Relaxed crystal structures

Ca2Te7O16 (C2), relaxed in HSE06:
{"group": "C2", "cell": {"a": 16.138, "b": 5.845, "c": 9.703, "beta": 107.18}, "sites": [["Ca", "4c", 0.2339, 0, 0.3288], ["Te", "2a", 0, -0.2101, 0], ["Te", "4c", 0.1, 0.5421, 0.3405], ["Te", "4c", 0.0913, 1.0675, 0.6161], ["Te", "4c", 0.1587, 0.3782, -0.0276], ["O", "4c", 0.1034, 0.7452, 0.1771], ["O", "4c", -0.0285, 0.0575, 0.6052], ["O", "4c", 0.1224, 0.3618, 0.5857], ["O", "4c", 0.112, 1.1511, 0.8347], ["O", "4c", 0.0553, 0.5815, 0.9025], ["O", "4c", 0.1529, 0.3113, 0.2722], ["O", "4c", 0.1967, 0.6967, 0.4546], ["O", "4c", 0.2298, 0.5373, 0.8908]]}

K2Ba7(O2)8 (P-1), relaxed in HSE06:
{"group": "P-1", "cell": {"a": 7.217, "b": 7.637, "c": 8.708, "alpha": 91.38, "beta": 80.3, "gamma": 74.59}, "sites": [["K", "2i", 0.0997, 0.0943, 0.2944], ["Ba", "1f", 0.5, 0, 0.5], ["Ba", "2i", 0.5673, 0.2405, 0.0692], ["Ba", "2i", 0.1697, 0.3667, 0.8234], ["Ba", "2i", 0.754, 0.4146, 0.5909], ["O", "2i", 0.5629, 0.201, 0.7488], ["O", "2i", 0.4835, 0.06, 0.8211], ["O", "2i", 0.1578, 0.2948, 0.5286], ["O", "2i", 0.0942, 0.149, 0.6089], ["O", "2i", 0.7604, 0.3264, 0.2818], ["O", "2i", 0.5737, 0.3122, 0.369], ["O", "2i", 0.2494, 0.5302, 0.0799], ["O", "2i", 0.183, 0.376, 0.1408]]}

Ba2Te7O16 (C2), relaxed in HSE06:
{"group": "C2", "cell": {"a": 14.701, "b": 7.065, "c": 10.284, "beta": 104.74}, "sites": [["Ba", "4c", 0.2105, 0, 0.3226], ["Te", "2a", 0, 0.712, 0], ["Te", "4c", 0.1013, 0.5201, 0.3327], ["Te", "4c", 0.0903, 0.1206, 0.6227], ["Te", "4c", 0.1589, 0.3159, 0.9734], ["O", "4c", 0.0856, 0.7079, 0.1879], ["O", "4c", 0.9565, 0.1, 0.5911], ["O", "4c", 0.1163, 0.3678, 0.5978], ["O", "4c", 0.0933, 0.1757, 0.8236], ["O", "4c", 0.0739, 0.5356, 0.9325], ["O", "4c", 0.1659, 0.3505, 0.2554], ["O", "4c", 0.2, 0.6548, 0.4396], ["O", "4c", 0.2528, 0.4328, 0.9194]]}

Sr2Te7O16 (P3), relaxed in HSE06:
{"group": "P3", "cell": {"a": 8.787, "c": 7.02}, "sites": [["Sr", "1c", "2/3", "1/3", 0.8379], ["Sr", "1b", "1/3", "2/3", -0.01], ["Te", "1a", 0, 0, 0.05], ["Te", "3d", 0.4126, 0.1543, 0.2847], ["Te", "3d", 0.1421, 0.8575, 0.5901], ["O", "1c", "2/3", "1/3", 0.4084], ["O", "3d", 0.158, 0.9592, 0.1903], ["O", "3d", 0.5184, 1.1087, 0.0844], ["O", "3d", 0.3981, 0.9804, 0.4551], ["O", "3d", 0.2149, 0.091, 0.6704], ["O", "3d", 0.1887, 0.7827, 0.8107]]}

Pb2Te7O16 (P3), relaxed in HSE06:
{"group": "P3", "cell": {"a": 8.97, "c": 7.321}, "sites": [["Pb", "1c", "2/3", "1/3", 0.8379], ["Pb", "1b", "1/3", "2/3", -0.1067], ["Te", "1a", 0, 0, 0.0131], ["Te", "3d", 0.4129, 0.1697, 0.2406], ["Te", "3d", 0.1536, 0.8743, 0.5349], ["O", "1c", "2/3", "1/3", 0.3368], ["O", "3d", 0.1652, 0.9774, 0.1469], ["O", "3d", 0.51, 1.1207, 0.0425], ["O", "3d", 0.3971, 0.999, 0.4015], ["O", "3d", 0.2099, 0.0949, 0.616], ["O", "3d", 0.2166, 0.8032, 0.7404]]}

Ba2Te7O16 (P2), relaxed in HSE06:
{"group": "P2", "cell": {"a": 6.345, "b": 6.641, "c": 12.112, "beta": 87.65}, "sites": [["Ba", "1a", 0, 0.28, 0], ["Ba", "1c", 0.5, 0.7904, 0], ["Te", "1b", 0, 0.5348, 0.5], ["Te", "2e", 0.27, 0.1161, 0.4109], ["Te", "2e", 0.485, 0.2628, 0.1571], ["Te", "2e", -0.0187, 0.6919, 0.2179], ["O", "1b", 0, 1.0417, 0.5], ["O", "1d", 0.5, 1.0243, 0.5], ["O", "2e", 0.2413, 0.365, 0.4915], ["O", "2e", 0.4748, 0.2735, 0.3146], ["O", "2e", -0.0061, 0.4902, 0.3336], ["O", "2e", 0.2641, 0.085, 0.1372], ["O", "2e", 0.7028, 0.0839, 0.1263], ["O", "2e", 0.7672, 0.5823, 0.1403], ["O", "2e", 0.1993, 0.5923, 0.1298]]}

Ba2Te7O16 (P1), relaxed in HSE06:
{"group": "P1", "cell": {"a": 6.361, "b": 6.462, "c": 11.908, "alpha": 94.1, "beta": 90.05, "gamma": 86.96}, "sites": [["Ba", "1a", 0, 0.28, 0], ["Ba", "1a", 0.447, 0.7693, -0.0214], ["Te", "1a", 0.034, 0.3895, 0.4431], ["Te", "1a", 0.3233, -0.1051, 0.4484], ["Te", "1a", 0.7853, 0.1, 0.6198], ["Te", "1a", 0.5563, 0.1703, 0.2147], ["Te", "1a", 0.486, 0.2424, 0.8396], ["Te", "1a", 0.8903, 0.7352, 0.1981], ["Te", "1a", -0.0464, 0.6117, 0.7575], ["O", "1a", 0.116, -0.0851, 0.5577], ["O", "1a", 0.5729, 0.9149, 0.5321], ["O", "1a", 0.2624, 0.1879, 0.4159], ["O", "1a", 0.8059, 0.216, 0.4723], ["O", "1a", 0.5021, -0.0701, 0.2845], ["O", "1a", 0.5349, 0.2606, 0.6774], ["O", "1a", 0.9663, 0.4093, 0.2958], ["O", "1a", -0.0428, 0.357, 0.6612], ["O", "1a", 0.3756, 0.1533, 0.0945], ["O", "1a", 0.7145, 0.0556, 0.8574], ["O", "1a", 0.7872, 0.0147, 0.1331], ["O", "1a", 0.2731, 0.0617, 0.8466], ["O", "1a", 0.7054, 0.5689, 0.1211], ["O", "1a", 0.1906, 0.5468, 0.838], ["O", "1a", 0.1083, 0.6803, 0.0985], ["O", "1a", 0.7626, 0.5416, 0.8616]]}

Pb2Te7O16 (C2), relaxed in HSE06:
{"group": "C2", "cell": {"a": 17.416, "b": 5.888, "c": 9.861, "beta": 108.34}, "sites": [["Pb", "4c", 0.2368, 0, 0.3271], ["Te", "2a", 0, 0.7506, 0], ["Te", "4c", 0.0963, 0.5365, 0.3468], ["Te", "4c", 0.0879, 0.0839, 0.6099], ["Te", "4c", 0.1555, 0.3789, 0.9719], ["O", "4c", 0.0983, 0.7045, 0.1719], ["O", "4c", 0.9793, 0.0733, 0.6101], ["O", "4c", 0.1119, 0.3799, 0.5752], ["O", "4c", 0.1212, 0.1614, 0.8255], ["O", "4c", 0.051, 0.5473, 0.9027], ["O", "4c", 0.1492, 0.2959, 0.2995], ["O", "4c", 0.1875, 0.7, 0.4574], ["O", "4c", 0.2167, 0.5741, 0.9071]]}

Zn2Te7O16 (C2), relaxed in HSE06:
{"group": "C2", "cell": {"a": 16.09, "b": 5.438, "c": 9.939, "beta": 101.47}, "sites": [["Zn", "4c", 0.2623, 0.04, 0.3049], ["Te", "2a", 0, 0.7555, 0], ["Te", "4c", 0.1292, 0.5663, 0.3203], ["Te", "4c", 0.09, 0.1024, 0.5971], ["Te", "4c", 0.1479, 0.3277, 0.9583], ["O", "4c", 0.1096, 0.6964, 0.1334], ["O", "4c", 0.9734, 0.1215, 0.6088], ["O", "4c", 0.1243, 0.4281, 0.5906], ["O", "4c", 0.1147, 0.1065, 0.8147], ["O", "4c", 0.0465, 0.5328, 0.8867], ["O", "4c", 0.2155, 0.3676, 0.2872], ["O", "4c", 0.1939, 0.8277, 0.3963], ["O", "4c", 0.2262, 0.5127, 0.8932]]}

Ca2Te7O16 (C2), relaxed in HSE06:
{"group": "C2", "cell": {"a": 16.787, "b": 5.545, "c": 10.292, "beta": 111.87}, "sites": [["Ca", "4c", 0.1632, 0.5, 0.014], ["Te", "2a", 0, 1.1035, 0], ["Te", "4c", 0.0536, 0.6018, 0.2776], ["Te", "4c", 0.127, 1.0154, 0.7486], ["Te", "4c", 0.1904, 0.0966, 0.3199], ["O", "4c", 0.0971, 0.6745, 0.1463], ["O", "4c", 0.027, 0.318, 0.8784], ["O", "4c", 0.1607, 0.3831, 0.3891], ["O", "4c", 0.2886, 0.3072, 0.2583], ["O", "4c", 0.1284, 0.1627, 0.1307], ["O", "4c", 0.0789, 0.7986, 0.8411], ["O", "4c", 0.1017, 0.9169, 0.3659], ["O", "4c", 0.2024, 0.193, 0.8949]]}

Sr2Te7O16 (C2), relaxed in HSE06:
{"group": "C2", "cell": {"a": 13.358, "b": 4.592, "c": 15.49, "beta": 115.11}, "sites": [["Sr", "4c", 0.1126, 0.5, 0.2452], ["Te", "2a", 0, 0.7068, 0], ["Te", "4c", 0.7982, 0.3083, 0.0983], ["Te", "4c", -0.0376, -0.0521, 0.3422], ["Te", "4c", 0.7931, 0.5756, 0.4326], ["O", "4c", -0.0813, 1.033, 0.2139], ["O", "4c", 0.9705, 0.4533, 0.0792], ["O", "4c", 0.1927, -0.0176, -0.0287], ["O", "4c", 0.1697, 0.6786, 0.112], ["O", "4c", 0.8174, 0.8469, 0.331], ["O", "4c", 1.0072, 0.5697, 0.3434], ["O", "4c", 0.1586, 0.0067, 0.3306], ["O", "4c", 0.2698, 0.4508, 0.4724]]}

Ba2Te7O16 (C2), relaxed in HSE06:
{"group": "C2", "cell": {"a": 13.723, "b": 4.669, "c": 16.157, "beta": 116.06}, "sites": [["Ba", "4c", 0.1033, 0.5, 0.2475], ["Te", "2a", 0, 0.652, 0], ["Te", "4c", 0.7943, 0.2464, 0.0938], ["Te", "4c", -0.0461, -0.0595, 0.3444], ["Te", "4c", 0.7912, 0.5761, 0.4366], ["O", "4c", -0.0883, 1.0066, 0.2189], ["O", "4c", 0.9708, 0.4045, 0.0748], ["O", "4c", 0.196, -0.0894, -0.0338], ["O", "4c", 0.1694, 0.6443, 0.1079], ["O", "4c", 0.8152, 0.8395, 0.3363], ["O", "4c", 1.0033, 0.5724, 0.3533], ["O", "4c", 0.159, 0.005, 0.3387], ["O", "4c", 0.2669, 0.4475, 0.4718]]}

Ba2Te7O16 (C2), relaxed in PBE0:
{"group": "C2", "cell": {"a": 13.674, "b": 4.68, "c": 16.151, "beta": 116.08}, "sites": [["Ba", "4c", 0.1073, 0.5, 0.2483], ["Te", "2a", 0, 0.3411, 0], ["Te", "4c", 0.7947, 0.7431, 0.0937], ["Te", "4c", 0.9583, 0.926, 0.3459], ["Te", "4c", 0.793, 0.5642, 0.4376], ["O", "4c", 0.9121, -0.0182, 0.2192], ["O", "4c", 0.9716, 0.5873, 0.0757], ["O", "4c", 0.194, 0.0766, 0.9659], ["O", "4c", 0.1695, 0.3551, 0.1068], ["O", "4c", 0.8196, 0.8267, 0.3392], ["O", "4c", 0.0105, 0.5598, 0.3591], ["O", "4c", 0.1606, -0.0021, 0.3381], ["O", "4c", 0.2694, 0.4347, 0.4734]]}

Pb2Te7O16 (C2), relaxed in PBE0:
{"group": "C2", "cell": {"a": 13.566, "b": 4.62, "c": 15.755, "beta": 115.76}, "sites": [["Pb", "4c", 0.107, 0.5, 0.2444], ["Te", "2a", 0, 0.7013, 0], ["Te", "4c", 0.7957, 0.2989, 0.0965], ["Te", "4c", 0.9589, 0.9367, 0.3402], ["Te", "4c", 0.7898, 0.574, 0.4326], ["O", "4c", 0.9092, 0.0214, 0.2133], ["O", "4c", 0.9729, 0.4499, 0.0794], ["O", "4c", 0.1921, 0.9788, 0.9717], ["O", "4c", 0.1689, 0.6703, 0.107], ["O", "4c", 0.8195, 0.8228, 0.3339], ["O", "4c", 0.0067, 0.564, 0.3386], ["O", "4c", 0.1538, 0.0205, 0.3322], ["O", "4c", 0.2739, 0.4474, 0.4747]]}

Ba2Te7O16 (C2), relaxed in PBE0:
{"group": "C2", "cell": {"a": 13.456, "b": 4.611, "c": 16.243, "beta": 116.09}, "sites": [["Ba", "4c", 0.0926, 0.54, 0.2449], ["Te", "2a", 0, 0.5933, 0], ["Te", "4c", 0.7967, 1.1951, 0.0939], ["Te", "4c", 0.9538, 1.0011, 0.3416], ["Te", "4c", 0.7937, 0.6397, 0.4354], ["O", "4c", 0.9173, 0.9352, 0.2172], ["O", "4c", 0.9705, 0.3443, 0.0755], ["O", "4c", 0.194, 0.8557, 0.9665], ["O", "4c", 0.1696, 0.5834, 0.1078], ["O", "4c", 0.8133, 0.9313, 0.339], ["O", "4c", 0.9553, 0.3985, 0.3372], ["O", "4c", 0.1611, 0.0453, 0.3385], ["O", "4c", 0.2573, 0.5066, 0.4681]]}

Ba2Te7O16 (C2), relaxed in PBE0:
{"group": "C2", "cell": {"a": 12.905, "b": 5.943, "c": 11.892, "beta": 104.12}, "sites": [["Ba", "4c", 0.1321, 0.5, 0.2296], ["Te", "2a", 0, 1.0016, 0], ["Te", "4c", 0.8014, 0.4809, 0.1372], ["Te", "4c", 1.0049, 0.0346, 0.3267], ["Te", "4c", 0.836, 0.6654, 0.4333], ["O", "4c", -0.0096, 0.9023, 0.182], ["O", "4c", 0.9242, 0.3419, 0.2331], ["O", "4c", 0.8727, 0.947, 0.3587], ["O", "4c", 0.7469, 0.5873, 0.2654], ["O", "4c", 0.0735, 0.7628, 0.4015], ["O", "4c", 0.2162, 0.3082, 0.4518], ["O", "4c", 0.1084, 0.2071, 0.0443], ["O", "4c", 0.2118, 0.741, 0.1016]]}
